Relaxed surfaces of Lu2CY (P3m1)

Miller indices refer to the conventional cell with roughly a = 3.5 Å, c = 17.7 Å. A slab's termination, or an adsorbate's site, needn't be the most stable one. Unless it was free, the lattice is the bulk crystal's, which may come from another functional.

A (0001) slab (8 C, 16 Lu and 8 Y atoms, net moment 1.9 μB), relaxed in r2SCAN+D4 with the first 8 atoms held:
32
Lattice="3.5192 0 0 0 12.1803 0 0 0 29.6875" pbc="T T F"
Y 1.76 1.004 13.358
Y 0 4.065 13.356
Y 1.76 7.098 13.358
Y 0 10.155 13.354
Y 0 0.016 16.283
Y 1.76 3.072 16.271
Y 0 6.101 16.284
Y 1.76 9.169 16.274
Lu 0 2.015 7.669
Lu 1.76 5.069 7.673
Lu 0 8.105 7.67
Lu 1.76 11.159 7.672
C 1.76 1.014 8.941
C 0 4.059 8.915
C 1.76 7.104 8.943
C 0 10.149 8.914
Lu 1.76 3.038 10.255
Lu 0 6.086 10.258
Lu 1.76 9.129 10.255
Lu 0 12.176 10.257
Lu 0 2.1 19.412
Lu 1.76 5.142 19.408
Lu 0 8.184 19.412
Lu 1.76 11.228 19.422
C 0 0.076 20.748
C 1.76 3.121 20.73
C 0 6.158 20.717
C 1.76 9.199 20.736
Lu 1.76 1.089 21.993
Lu 0 4.122 21.998
Lu 1.76 7.155 21.997
Lu 0 10.21 21.997

A (10-10) slab (8 C, 16 Lu and 8 Y atoms), relaxed in r2SCAN+D4 with the first 14 atoms held:
32
Lattice="3.5192 0 0 0 17.5909 0 0 0 27.4546" pbc="T T F"
C 0 2.894 11.707
Y 0 7.297 11.664
Lu 0 13.343 11.674
Lu 1.76 1.541 12.716
Y 1.76 10.219 12.663
C 1.76 14.63 12.696
Lu 0 4.127 13.74
Lu 0 15.92 13.717
Y 1.76 7.298 14.719
Lu 1.76 13.329 14.722
C 1.76 2.88 14.751
Y 0 10.209 15.723
C 0 14.623 15.741
Lu 0 1.527 15.76
Lu 0 4.115 7.75
Y 1.76 7.219 8.638
Lu 1.76 13.413 8.723
C 1.76 3.005 8.77
Y 0 10.251 9.573
Lu 0 1.651 9.725
C 0 14.558 9.706
Lu 1.76 15.913 10.675
Lu 1.76 4.214 10.758
Lu 1.76 15.966 16.71
Lu 1.76 4.093 16.812
C 0 2.758 17.724
Y 0 7.383 17.777
Lu 0 13.394 17.782
Lu 1.76 1.526 18.693
Y 1.76 10.247 18.732
C 1.76 14.779 18.708
Lu 0 15.937 19.687

A (01-12) slab (16 C, 32 Lu and 16 Y atoms, net moment 0.4 μB), relaxed in r2SCAN+D4 with the first 24 atoms held:
64
Lattice="3.5192 0 0 0 37.1879 0 0 0 26.8221" pbc="T T F"
Lu 1.76 17.578 11.445
Lu 1.76 36.173 11.444
C 0 0.542 11.983
C 0 6.731 12.014
C 0 19.134 11.984
C 0 25.323 12.013
Lu 1.76 2.091 12.526
Lu 1.76 20.684 12.526
Lu 1.76 5.783 13.41
Y 1.76 11.878 13.418
Y 0 14.958 13.412
Lu 1.76 24.375 13.41
Y 1.76 30.471 13.426
Y 0 33.554 13.412
Lu 0 8.562 13.531
Lu 0 27.156 13.531
Lu 0 18.565 14.324
Lu 0 37.16 14.322
C 1.76 1.523 14.865
C 1.76 7.715 14.894
C 1.76 20.117 14.865
C 1.76 26.309 14.894
Lu 0 3.076 15.408
Lu 0 21.669 15.405
Y 1.76 9.884 7.595
Y 0 13.007 7.617
Y 1.76 28.493 7.586
Y 0 31.615 7.622
Lu 0 6.7 7.864
Lu 0 25.304 7.863
Lu 0 16.681 8.574
Lu 0 35.273 8.58
C 1.76 5.955 9.155
C 1.76 18.11 9.197
C 1.76 24.559 9.154
C 1.76 36.71 9.199
Lu 0 1.069 9.686
Lu 0 19.662 9.689
Y 0 10.953 10.441
Y 1.76 14.031 10.443
Y 0 29.535 10.429
Lu 0 4.883 10.462
Lu 0 23.48 10.455
Y 1.76 32.618 10.453
Lu 1.76 7.679 10.694
Lu 1.76 26.278 10.698
Lu 0 6.685 16.226
Lu 0 25.276 16.229
Y 0 12.93 16.281
Y 1.76 15.993 16.289
Y 0 31.519 16.281
Y 1.76 34.579 16.287
Lu 1.76 9.5 16.416
Lu 1.76 28.086 16.417
Lu 1.76 0.994 17.178
Lu 1.76 19.589 17.179
C 0 2.6 17.663
C 0 21.193 17.659
C 0 8.479 17.757
C 0 27.07 17.76
Lu 1.76 3.982 18.281
Lu 1.76 22.576 18.282
Lu 1.76 7.66 18.982
Lu 1.76 26.244 18.982

A (10-12) slab (16 C, 32 Lu and 16 Y atoms, net moment 0.2 μB), relaxed in r2SCAN+D4 with the first 22 atoms held:
64
Lattice="3.5192 0 0 0 37.2733 0 0 0 26.8853" pbc="T T F"
Y 0 6.946 11.499
Y 0 25.583 11.494
C 0 14.551 11.999
C 0 33.185 11.999
Lu 0 3.272 12.426
Lu 0 21.908 12.426
C 1.76 1.763 12.973
C 1.76 20.401 12.974
Y 1.76 9.381 13.398
Lu 1.76 15.433 13.384
Y 1.76 28.016 13.402
Lu 1.76 34.069 13.383
Lu 0 0.155 13.485
Lu 0 12.657 13.485
Lu 0 18.793 13.487
Lu 0 31.292 13.486
Y 1.76 5.948 14.387
Y 1.76 24.579 14.393
C 1.76 13.54 14.871
C 1.76 32.176 14.871
Lu 1.76 2.262 15.298
Lu 1.76 20.902 15.299
Y 1.76 11.443 7.618
Y 1.76 30.078 7.621
Lu 0 14.536 7.821
Lu 0 33.169 7.822
Y 1.76 7.932 8.663
Y 1.76 26.57 8.662
C 1.76 15.31 9.142
C 1.76 33.944 9.141
Lu 1.76 4.231 9.564
Lu 1.76 22.869 9.564
C 0 2.818 10.173
C 0 21.456 10.173
Lu 0 16.325 10.44
Lu 0 34.961 10.438
Y 0 10.312 10.463
Y 0 28.947 10.465
Lu 1.76 1.222 10.644
Lu 1.76 19.86 10.643
Lu 1.76 13.556 10.657
Lu 1.76 32.191 10.656
C 0 0.746 15.802
C 0 19.386 15.803
Lu 0 14.457 16.236
Lu 0 33.096 16.234
Y 0 8.315 16.318
Lu 1.76 17.75 16.267
Y 0 26.954 16.321
Lu 1.76 36.386 16.265
Lu 1.76 11.666 16.386
Lu 1.76 30.305 16.389
Y 0 4.851 17.134
Y 0 23.484 17.139
C 0 12.671 17.718
C 0 31.311 17.717
Lu 0 1.174 18.121
Lu 0 19.813 18.122
C 1.76 18.271 18.53
C 1.76 36.909 18.53
Lu 1.76 13.442 19.022
Lu 0 16.776 19.033
Lu 1.76 32.086 19.022
Lu 0 35.416 19.038

A (10-13) slab (32 C, 64 Lu and 32 Y atoms, net moment 6.1 μB), relaxed in r2SCAN+D4 with the first 44 atoms held:
128
Lattice="14.0677 0 0 5.3386 19.8091 0 0 0 26.942" pbc="T T F"
C 7.094 17.256 11.853
C 10.611 17.251 11.851
C 14.128 17.256 11.853
C 17.645 17.253 11.852
Lu 5.336 11.858 12.492
Lu 8.853 11.857 12.491
Lu 12.37 11.857 12.491
Lu 15.886 11.859 12.491
C 3.577 10.193 12.773
C 7.094 10.193 12.773
C 10.612 10.191 12.773
C 14.128 10.194 12.773
Lu 5.334 8.623 13.104
Lu 8.85 8.624 13.104
Lu 12.369 8.623 13.104
Lu 15.884 8.627 13.106
Lu 7.091 15.173 13.062
Lu 10.61 15.171 13.062
Lu 14.127 15.173 13.063
Lu 17.643 15.172 13.062
Lu 5.335 17.937 13.349
Lu 8.853 17.936 13.35
Lu 12.367 17.936 13.348
Y 1.761 4.896 13.426
Y 5.298 4.882 13.432
Y 8.8 4.894 13.428
Y 12.326 4.881 13.427
Lu 15.886 17.937 13.351
Y 1.744 1.368 13.876
Y 5.271 1.362 13.88
Y 8.775 1.368 13.875
Y 12.305 1.363 13.88
C 8.85 15.85 14.556
C 5.333 15.855 14.559
C 12.367 15.855 14.559
C 15.884 15.852 14.558
Lu 3.575 10.457 15.197
Lu 7.093 10.456 15.197
Lu 10.61 10.455 15.197
Lu 14.125 10.458 15.197
C 5.333 8.792 15.479
C 8.851 8.79 15.479
C 12.367 8.793 15.479
C 15.884 8.792 15.479
Lu 7.094 17.612 7.83
Lu 10.614 17.61 7.828
Lu 14.129 17.602 7.832
Lu 17.648 17.607 7.833
C 5.337 18.306 9.092
C 8.855 18.298 9.085
C 12.373 18.304 9.09
C 15.888 18.297 9.091
Lu 3.576 13.174 9.81
Lu 7.095 13.176 9.815
Lu 10.612 13.173 9.815
Lu 14.129 13.17 9.807
C 5.335 11.658 10.178
C 8.852 11.655 10.178
C 12.371 11.651 10.179
C 15.887 11.654 10.178
Lu 14.13 10.049 10.414
Lu 3.583 10.055 10.412
Lu 7.092 10.056 10.407
Lu 10.611 10.053 10.41
Lu 5.338 16.424 10.447
Lu 8.853 16.421 10.446
Lu 12.37 16.422 10.446
Lu 15.887 16.418 10.448
Lu 10.611 19.238 10.547
Lu 14.135 19.237 10.548
Lu 7.099 19.24 10.55
Lu 17.643 19.24 10.554
Y 14.09 6.345 10.841
Y 7.033 6.363 10.824
Y 3.559 6.378 10.871
Y 10.581 6.368 10.87
Y 3.529 2.83 11.119
Y 10.558 2.83 11.14
Y 7.029 2.783 11.156
Y 14.069 2.794 11.177
Lu 3.572 7.162 15.703
Lu 7.09 7.166 15.709
Lu 10.601 7.163 15.709
Lu 14.123 7.171 15.716
Lu 5.337 13.843 15.876
Lu 8.848 13.826 15.894
Lu 12.365 13.84 15.882
Lu 15.881 13.84 15.876
Lu 7.095 16.64 16.021
Lu 10.604 16.63 16.015
Lu 14.126 16.636 16.022
Lu 17.639 16.634 16.023
Y 3.514 3.469 16.22
Y 7.048 3.491 16.209
Y 10.547 3.476 16.21
Y 14.061 3.502 16.165
Y 3.502 0.026 16.697
Y 7.022 0.001 16.655
Y 10.527 0.041 16.679
Y 14.036 0.016 16.657
C 7.089 14.741 17.327
C 10.609 14.719 17.301
C 14.124 14.717 17.293
C 17.639 14.707 17.289
Lu 5.334 8.924 17.807
Lu 8.844 8.947 17.802
Lu 12.356 8.929 17.809
Lu 15.882 8.923 17.81
C 3.566 7.325 18.03
C 7.083 7.323 18.034
C 10.605 7.327 18.037
C 14.117 7.32 18.04
Lu 1.814 5.823 18.453
Lu 5.316 5.829 18.464
Lu 8.837 5.839 18.451
Lu 12.354 5.838 18.472
Lu 5.305 15.217 18.708
Lu 8.867 15.219 18.714
Lu 12.372 15.238 18.715
Lu 15.877 15.244 18.708
Y 1.724 2.113 18.823
Y 5.266 2.092 18.882
Y 8.784 2.11 18.859
Y 12.277 2.068 18.868
Y 7.073 18.29 19.256
Y 10.615 18.276 19.26
Y 14.115 18.29 19.307
Y 17.631 18.285 19.303

A (01-13) slab (32 C, 64 Lu and 32 Y atoms, net moment 3.1 μB), relaxed in r2SCAN+D4 with the first 44 atoms held:
128
Lattice="14.0677 0 0 -5.2256 19.8392 0 0 0 27.3899" pbc="T T F"
Y -1.771 8.839 11.626
Y 1.759 8.841 11.634
Y 5.266 8.84 11.628
Y 8.792 8.839 11.635
C -1.701 17.237 11.877
C 1.816 17.236 11.877
C 5.333 17.237 11.877
C 8.851 17.235 11.879
Lu -1.703 19.373 13.053
Lu 1.815 19.372 13.054
Lu 5.332 19.371 13.055
Lu 8.849 19.371 13.055
Lu 0.056 16.609 13.349
Lu 0.003 3.315 13.372
Lu 3.519 3.314 13.372
Lu 7.035 3.314 13.371
Lu 10.553 3.313 13.373
Lu -3.46 16.605 13.352
Lu 3.574 16.605 13.352
Lu 7.09 16.605 13.351
C 1.76 4.928 13.676
C 5.277 4.931 13.674
C 8.794 4.926 13.677
C 12.311 4.931 13.674
Y -1.742 13.31 13.898
Y 1.761 13.318 13.885
Y 5.298 13.314 13.9
Y 8.8 13.318 13.888
Lu 0.002 6.548 13.977
Lu 3.517 6.547 13.977
Lu 7.035 6.547 13.977
Lu 10.55 6.545 13.977
Y -0.002 10.25 14.336
Y 3.505 10.249 14.33
Y 7.032 10.248 14.337
Y 10.536 10.248 14.328
C -3.462 18.646 14.578
C 0.055 18.645 14.579
C 3.572 18.646 14.579
C 7.091 18.644 14.58
Lu 1.762 0.943 15.755
Lu 5.28 0.942 15.756
Lu 8.797 0.941 15.757
Lu 12.314 0.941 15.757
Lu -1.696 16.471 7.848
Lu 1.815 16.471 7.847
Lu 8.85 16.48 7.847
Lu 5.338 16.489 7.852
C -3.459 15.977 9.192
C 0.06 15.976 9.194
C 3.577 15.982 9.187
C 7.097 15.982 9.193
Lu -3.455 18.007 10.393
Lu 0.061 18.006 10.393
Lu 3.574 18.009 10.394
Lu 7.09 18.008 10.396
Lu 1.761 1.956 10.68
Lu 5.281 1.958 10.677
Lu 8.793 1.957 10.678
Lu 12.311 1.956 10.677
Lu -1.698 15.189 10.708
Lu 1.822 15.192 10.713
Lu 5.332 15.187 10.705
Lu 8.852 15.2 10.711
C 0.002 3.439 11.073
C 3.52 3.443 11.073
C 7.036 3.449 11.072
C 10.553 3.441 11.074
Y 0.002 11.87 11.214
Y 3.528 11.852 11.223
Y 7.04 11.884 11.203
Y 10.568 11.874 11.216
Lu 1.76 5.089 11.303
Lu 5.272 5.088 11.303
Lu 8.8 5.089 11.305
Lu 12.313 5.089 11.304
Lu -1.7 17.968 16.034
Lu 1.812 17.967 16.034
Lu 5.33 17.968 16.039
Lu 8.84 17.969 16.033
Lu 1.754 4.729 16.057
Lu 5.281 4.729 16.057
Lu 8.794 4.73 16.062
Lu 12.312 4.729 16.06
C 0 6.309 16.367
C 3.518 6.299 16.37
C 7.035 6.314 16.363
C 10.551 6.302 16.371
Lu -1.757 8.006 16.585
Lu 1.752 8.004 16.58
Lu 5.28 8.004 16.586
Lu 8.789 8.007 16.583
Y -3.518 14.743 16.708
Y 0.016 14.74 16.677
Y 3.517 14.719 16.679
Y 7.065 14.738 16.678
Y -1.774 11.672 17.092
Y 1.735 11.666 17.071
Y 5.269 11.671 17.088
Y 8.782 11.671 17.077
C 0 0.098 17.235
C 3.511 0.102 17.235
C 10.548 0.1 17.248
C 7.034 0.094 17.252
Lu 0.035 19.445 18.632
Lu -3.476 19.47 18.632
Lu 3.564 19.487 18.64
Lu 7.088 19.466 18.641
Lu -0.01 6.249 18.703
Lu 7.044 6.25 18.702
Lu 3.517 6.264 18.703
Lu 10.55 6.264 18.712
C -1.76 7.875 18.9
C 1.762 7.86 18.897
C 5.274 7.861 18.903
C 8.796 7.879 18.895
Lu 0.002 9.369 19.29
Lu 3.515 9.378 19.287
Lu 7.037 9.371 19.293
Lu 10.548 9.386 19.291
Y 1.773 16.207 19.304
Y 8.758 16.222 19.349
Y -1.742 16.221 19.351
Y 5.262 16.191 19.351
Y -0.041 13.118 19.753
Y 3.472 13.149 19.76
Y 6.998 13.132 19.755
Y 10.5 13.147 19.768

A (0 1 -1 10) slab (32 C, 64 Lu and 32 Y atoms, net moment 0.3 μB), relaxed in r2SCAN+D4 with the first 48 atoms held:
128
Lattice="3.5192 0 0 0 70.2202 0 0 0 27.4265" pbc="T T F"
C 1.76 20.507 11.464
C 1.76 55.617 11.464
Lu 0 0.373 11.939
Lu 0 35.483 11.94
C 0 33.106 11.997
C 0 68.214 11.997
Lu 0 18.981 12.072
Lu 0 30.672 12.148
Lu 0 54.092 12.074
Lu 0 65.78 12.148
Y 1.76 13.015 12.224
Y 1.76 48.122 12.223
Lu 1.76 24.67 12.378
Lu 1.76 59.781 12.377
Y 1.76 8.071 12.729
Y 1.76 43.186 12.735
C 0 23.145 12.987
C 0 58.256 12.985
C 1.76 0.629 13.523
Lu 1.76 3.007 13.465
C 1.76 35.739 13.524
Lu 1.76 38.115 13.469
Lu 1.76 21.617 13.601
Lu 1.76 56.728 13.6
Lu 1.76 33.307 13.673
Lu 1.76 68.416 13.674
Y 0 15.662 13.753
Y 0 50.772 13.754
Lu 0 27.304 13.904
Lu 0 62.416 13.905
Y 0 10.686 14.258
Y 0 45.801 14.259
C 1.76 25.778 14.515
C 1.76 60.888 14.515
C 0 3.267 15.048
Lu 0 5.644 14.991
C 0 38.374 15.048
Lu 0 40.753 14.991
Lu 0 24.252 15.125
Lu 0 59.362 15.123
Lu 0 0.832 15.199
Lu 0 35.94 15.2
Y 1.76 18.283 15.274
Y 1.76 53.396 15.276
Lu 1.76 29.942 15.428
Lu 1.76 65.051 15.429
Y 1.76 13.346 15.786
Y 1.76 48.452 15.78
Y 0 4.786 7.725
Y 0 39.803 7.773
Lu 0 16.679 7.937
Lu 0 51.79 7.939
Y 0 0.22 8.273
Y 0 35.384 8.289
C 1.76 15.229 8.625
C 1.76 50.341 8.627
Lu 0 30.116 8.976
Y 1.76 42.67 9.045
Lu 0 65.211 8.974
Y 1.76 7.611 9.075
Lu 0 13.73 9.091
Lu 0 48.841 9.093
Lu 0 25.762 9.229
Lu 0 60.867 9.213
Lu 1.76 19.386 9.335
Lu 1.76 54.496 9.337
C 0 63.012 9.442
C 0 27.912 9.454
Y 1.76 2.737 9.849
C 0 17.9 9.933
C 0 53.01 9.934
Y 1.76 37.839 9.969
C 1.76 30.529 10.445
Lu 1.76 32.896 10.401
C 1.76 65.633 10.44
Lu 1.76 68.001 10.41
Y 0 10.352 10.7
Lu 1.76 16.351 10.662
Y 0 45.446 10.68
Lu 1.76 51.461 10.665
Lu 1.76 28.085 10.79
Lu 1.76 63.184 10.788
Lu 0 22.046 10.868
Lu 0 57.156 10.868
Y 0 5.442 11.141
Y 0 40.568 11.175
C 0 28.393 16.084
C 0 63.504 16.072
Lu 1.76 8.256 16.463
Lu 1.76 43.368 16.457
Lu 1.76 26.861 16.646
Lu 1.76 61.979 16.648
Lu 1.76 3.435 16.696
C 1.76 5.845 16.719
Y 0 20.954 16.716
Lu 1.76 38.538 16.684
C 1.76 40.942 16.732
Y 0 56.07 16.722
Lu 0 32.573 16.827
Lu 0 67.687 16.84
Y 0 15.931 17.404
Y 0 51.035 17.396
C 1.76 31.036 17.555
C 1.76 66.153 17.57
Lu 0 10.968 17.675
Lu 0 46.078 17.685
C 0 8.501 18.159
Y 1.76 23.477 18.238
Lu 0 29.547 18.169
C 0 43.61 18.151
Y 1.76 58.584 18.225
Lu 0 64.652 18.162
Lu 0 6.147 18.251
Lu 0 41.263 18.254
Lu 1.76 0.094 18.409
Lu 1.76 35.196 18.41
Y 1.76 18.745 18.763
Y 1.76 53.865 18.751
C 0 33.714 18.857
C 0 68.838 18.862
C 1.76 11.247 18.985
C 1.76 46.352 18.997
Lu 1.76 13.374 19.419
Lu 1.76 48.481 19.423
Lu 1.76 32.246 19.55
Lu 1.76 9.076 19.597
Lu 1.76 44.176 19.596
Lu 1.76 67.37 19.562

A (0 1 -1 10) slab (32 C, 64 Lu and 32 Y atoms, net moment 0.2 μB), relaxed in r2SCAN+D4 with the first 48 atoms held:
128
Lattice="3.5192 0 0 0 70.2202 0 0 0 27.4308" pbc="T T F"
C 0 12.604 11.466
C 0 47.715 11.463
Lu 1.76 27.574 11.948
Lu 1.76 62.686 11.944
C 1.76 25.197 12.002
C 1.76 60.308 12.002
Lu 1.76 11.076 12.08
Lu 1.76 46.187 12.079
Y 0 5.121 12.231
Lu 1.76 22.766 12.151
Y 0 40.23 12.233
Lu 1.76 57.875 12.153
Lu 0 16.762 12.382
Lu 0 51.874 12.384
Y 0 0.145 12.736
Y 0 35.26 12.738
C 1.76 15.237 12.994
C 1.76 50.347 12.994
C 0 27.833 13.527
Lu 0 30.212 13.469
C 0 62.945 13.527
Lu 0 65.322 13.47
Lu 0 13.711 13.604
Lu 0 48.82 13.602
Lu 0 25.399 13.678
Lu 0 60.511 13.677
Y 1.76 7.741 13.753
Y 1.76 42.855 13.754
Lu 1.76 19.4 13.907
Lu 1.76 54.51 13.908
Y 1.76 2.805 14.265
Y 1.76 37.91 14.259
C 0 17.875 14.514
C 0 52.984 14.517
Lu 1.76 32.846 14.995
Lu 1.76 67.955 14.999
Lu 1.76 16.347 15.13
C 1.76 30.468 15.053
Lu 1.76 51.457 15.131
C 1.76 65.578 15.054
Lu 1.76 28.036 15.204
Lu 1.76 63.147 15.202
Y 0 10.391 15.284
Y 0 45.502 15.282
Lu 0 22.035 15.435
Lu 0 57.143 15.434
Y 0 5.421 15.789
Y 0 40.525 15.788
Y 1.76 66.99 7.749
Y 1.76 31.885 7.754
Lu 1.76 8.772 7.947
Lu 1.76 43.881 7.947
Y 1.76 27.465 8.277
Y 1.76 62.575 8.261
C 0 7.325 8.638
C 0 42.434 8.64
Lu 1.76 22.21 8.981
Lu 1.76 57.319 8.977
Lu 1.76 5.825 9.108
Y 0 34.734 9.058
Lu 1.76 40.935 9.109
Y 0 69.844 9.056
Lu 1.76 17.856 9.234
Lu 1.76 52.97 9.218
Lu 0 11.483 9.34
Lu 0 46.593 9.339
C 1.76 55.115 9.447
C 1.76 20.004 9.462
C 1.76 9.994 9.942
Y 0 29.908 9.946
C 1.76 45.104 9.941
Y 0 65.015 9.938
Lu 0 24.99 10.406
C 0 57.735 10.449
Lu 0 60.1 10.404
C 0 22.623 10.451
Y 1.76 2.437 10.668
Lu 0 8.452 10.671
Y 1.76 37.549 10.664
Lu 0 43.562 10.672
Lu 0 20.18 10.797
Lu 0 55.287 10.79
Lu 1.76 14.142 10.871
Lu 1.76 49.253 10.87
Y 1.76 32.621 11.171
Y 1.76 67.727 11.159
C 1.76 20.487 16.089
C 1.76 55.601 16.081
Lu 0 0.359 16.453
Lu 0 35.473 16.451
Lu 0 18.962 16.645
Lu 0 54.078 16.65
Lu 0 30.636 16.687
C 0 33.044 16.732
Lu 0 65.751 16.705
C 0 68.174 16.717
Y 1.76 13.068 16.764
Lu 1.76 24.665 16.832
Y 1.76 48.177 16.766
Lu 1.76 59.771 16.833
Y 1.76 8.018 17.396
Y 1.76 43.127 17.391
C 0 23.124 17.566
C 0 58.244 17.564
Lu 1.76 3.079 17.709
Lu 1.76 38.182 17.703
C 1.76 35.718 18.142
C 1.76 0.606 18.15
Y 0 15.62 18.246
Lu 1.76 21.64 18.175
Lu 1.76 56.744 18.176
Lu 1.76 68.47 18.243
Lu 1.76 33.37 18.254
Y 0 50.729 18.25
Lu 0 27.288 18.413
Lu 0 62.399 18.412
Y 0 10.832 18.761
Y 0 45.938 18.759
C 1.76 25.804 18.863
C 1.76 60.914 18.862
C 0 3.351 19.019
C 0 38.458 19.014
Lu 0 5.488 19.421
Lu 0 40.593 19.418
Lu 0 1.169 19.597
Lu 0 24.34 19.556
Lu 0 36.275 19.594
Lu 0 59.451 19.556

A (10-11) slab (32 C, 64 Lu and 32 Y atoms, net moment 0.5 μB), relaxed in r2SCAN+D4 with the first 56 atoms held:
128
Lattice="14.0677 0 0 1.8172 17.8472 0 0 0 26.75" pbc="T T F"
Y 3.522 9.072 11.113
Y 7.059 9.061 11.123
Y 10.56 9.071 11.116
Y 14.086 9.058 11.119
Lu 1.818 14.909 11.115
Lu 5.336 14.909 11.115
Lu 8.853 14.907 11.115
Lu 12.37 14.907 11.115
C 3.516 1.497 11.873
C 7.033 1.491 11.872
C 10.55 1.497 11.873
C 14.067 1.493 11.873
C 3.577 13.407 11.888
C 7.094 13.407 11.888
C 10.612 13.405 11.889
C 14.128 13.408 11.888
Y 3.505 5.846 12.612
Y 7.032 5.842 12.617
Y 10.536 5.847 12.61
Y 14.065 5.844 12.618
Lu 1.817 12.016 12.68
Lu 5.334 12.011 12.679
Lu 8.85 12.012 12.679
Lu 12.369 12.011 12.68
Lu 1.757 2.599 13.093
Lu 5.275 2.599 13.093
Lu 8.789 2.598 13.092
Lu 12.309 2.6 13.094
Lu 1.815 17.725 13.657
Lu 5.331 17.726 13.657
Lu 8.849 17.724 13.657
Lu 12.367 17.726 13.658
Y 5.298 8.546 14.126
Y 12.326 8.544 14.122
Y 1.761 8.558 14.116
Y 8.8 8.556 14.119
Lu 3.575 14.394 14.118
Lu 7.093 14.393 14.118
Lu 10.61 14.392 14.118
Lu 14.125 14.395 14.118
C 1.755 0.982 14.877
C 5.272 0.976 14.876
C 8.789 0.982 14.877
C 12.307 0.979 14.876
C 1.816 12.892 14.891
C 5.333 12.892 14.891
C 8.851 12.89 14.892
C 12.367 12.893 14.892
Y 1.744 5.332 15.616
Y 5.271 5.327 15.62
Y 8.775 5.332 15.614
Y 12.305 5.329 15.621
Lu 3.574 11.497 15.683
Lu 7.09 11.497 15.682
Lu 10.608 11.497 15.683
Lu 14.124 11.501 15.683
Lu 3.527 0.869 7.774
Lu 7.038 0.863 7.755
Lu 10.549 0.858 7.755
Lu 14.058 0.865 7.773
Y 5.219 9.587 8.192
Y 8.86 9.644 8.239
Y 12.256 9.583 8.185
Y 1.829 9.658 8.239
Lu 3.576 15.385 8.223
Lu 7.097 15.394 8.213
Lu 10.609 15.399 8.207
Lu 14.123 15.395 8.212
C 1.76 1.832 8.914
C 5.276 1.825 8.919
C 8.794 1.831 8.92
C 12.311 1.82 8.919
C 1.816 14.034 8.969
C 5.335 14.04 8.968
C 8.848 14.031 8.972
C 12.37 14.035 8.973
Y 1.773 6.414 9.616
Y 5.288 6.411 9.585
Y 8.804 6.404 9.616
Y 12.313 6.421 9.604
Lu 3.576 12.554 9.659
Lu 7.09 12.554 9.659
Lu 10.612 12.557 9.65
Lu 14.122 12.555 9.659
Lu 3.52 3.064 10.062
Lu 7.034 3.058 10.056
Lu 10.554 3.056 10.054
Lu 14.068 3.063 10.057
Lu 1.76 0.34 10.696
Lu 5.271 0.336 10.698
Lu 8.791 0.339 10.692
Lu 12.314 0.336 10.698
Lu 3.514 2.146 16.046
Lu 7.027 2.147 16.045
Lu 10.549 2.151 16.041
Lu 14.06 2.153 16.044
Lu 3.568 17.296 16.672
Lu 7.085 17.296 16.679
Lu 10.602 17.299 16.674
Lu 14.121 17.297 16.676
Y 3.513 8.08 17.148
Y 10.538 8.065 17.15
Lu 1.817 13.859 17.064
Lu 5.33 13.861 17.062
Lu 8.845 13.857 17.066
Lu 12.363 13.862 17.065
Y 7.047 8.041 17.182
Y 14.077 8.039 17.202
C 3.51 0.648 17.821
C 7.024 0.644 17.825
C 10.543 0.648 17.815
C 14.059 0.644 17.822
C 3.571 12.363 17.825
C 7.086 12.37 17.819
C 10.604 12.37 17.82
C 14.117 12.374 17.817
Y 3.515 4.709 18.629
Y 7.019 4.684 18.604
Y 10.541 4.69 18.647
Y 14.028 4.678 18.619
Lu 1.799 11.076 18.612
Lu 5.33 11.08 18.607
Lu 8.84 11.078 18.617
Lu 12.362 11.093 18.618
Lu 1.75 1.595 18.996
Lu 5.262 1.6 19.008
Lu 8.794 1.6 18.996
Lu 12.296 1.596 19.011
